Relaxed surfaces of ZrSi2 (Cmcm)

Miller indices refer to the conventional cell with roughly a = 3.7 Å, b = 14.7 Å, c = 3.7 Å. A slab's termination, or an adsorbate's site, needn't be the most stable one. Unless it was free, the lattice is the bulk crystal's, which may come from another functional.

A (021) slab with Cl added as an adsorbate (ClSi24Zr12), relaxed in RPBE with the first 18 atoms held:
37
Lattice="7.4455 0 0 1.8614 8.3173 0 0 0 23.9781" pbc="T T F"
Si 3.723 5.856 6.237
Si 7.446 5.856 6.237
Si 3.723 2.03 6.68
Si 7.446 2.03 6.68
Zr 1.861 7.662 7.318
Zr 5.584 7.662 7.318
Zr 1.861 4.108 7.528
Zr 5.584 4.108 7.528
Si 1.861 1.32 8.186
Si 5.584 1.32 8.186
Si 3.723 6.074 8.577
Si 7.446 6.074 8.577
Si 3.723 3.866 9.535
Si 7.446 3.866 9.535
Si 3.723 0.452 9.934
Si 7.446 0.452 9.934
Zr 1.861 6.029 10.574
Zr 5.584 6.029 10.574
Zr 1.861 2.398 10.895
Zr 5.584 2.397 10.899
Si 3.724 7.986 11.536
Si 7.445 7.981 11.522
Si 3.719 4.495 11.917
Si 7.446 4.515 11.922
Si 3.721 2.304 12.896
Si 7.447 2.292 12.885
Si 1.801 7.086 13.277
Si 5.637 7.085 13.286
Zr 1.834 4.257 13.94
Zr 5.603 4.262 13.924
Zr 1.866 0.725 14.173
Zr 5.585 0.735 14.154
Si 3.72 6.232 14.58
Si 7.454 6.353 14.848
Si 3.733 2.55 15.236
Si 7.435 2.552 15.226
Cl 3.712 7.469 16.414

A (021) slab with Cl added as an adsorbate (ClSi24Zr12), relaxed in RPBE with the first 18 atoms held:
37
Lattice="7.4455 0 0 1.8614 8.3173 0 0 0 23.9781" pbc="T T F"
Si 3.723 5.856 6.237
Si 7.446 5.856 6.237
Si 3.723 2.03 6.68
Si 7.446 2.03 6.68
Zr 1.861 7.662 7.318
Zr 5.584 7.662 7.318
Zr 1.861 4.108 7.528
Zr 5.584 4.108 7.528
Si 1.861 1.32 8.186
Si 5.584 1.32 8.186
Si 3.723 6.074 8.577
Si 7.446 6.074 8.577
Si 3.723 3.866 9.535
Si 7.446 3.866 9.535
Si 3.723 0.452 9.934
Si 7.446 0.452 9.934
Zr 1.861 6.029 10.574
Zr 5.584 6.029 10.574
Zr 1.854 2.4 10.918
Zr 5.591 2.401 10.918
Si 3.72 7.974 11.552
Si 7.449 7.972 11.552
Si 3.722 4.526 11.9
Si 7.444 4.536 11.943
Si 3.724 2.322 12.903
Si 7.445 2.355 12.991
Si 1.857 7.107 13.253
Si 5.588 7.116 13.28
Zr 5.515 4.349 13.911
Zr 1.926 4.351 13.926
Zr 5.59 0.739 14.175
Zr 1.858 0.751 14.175
Si 3.742 6.389 14.762
Si 7.439 6.372 14.794
Si 3.721 2.573 15.242
Si 7.443 3.095 15.359
Cl 7.449 0.949 16.235
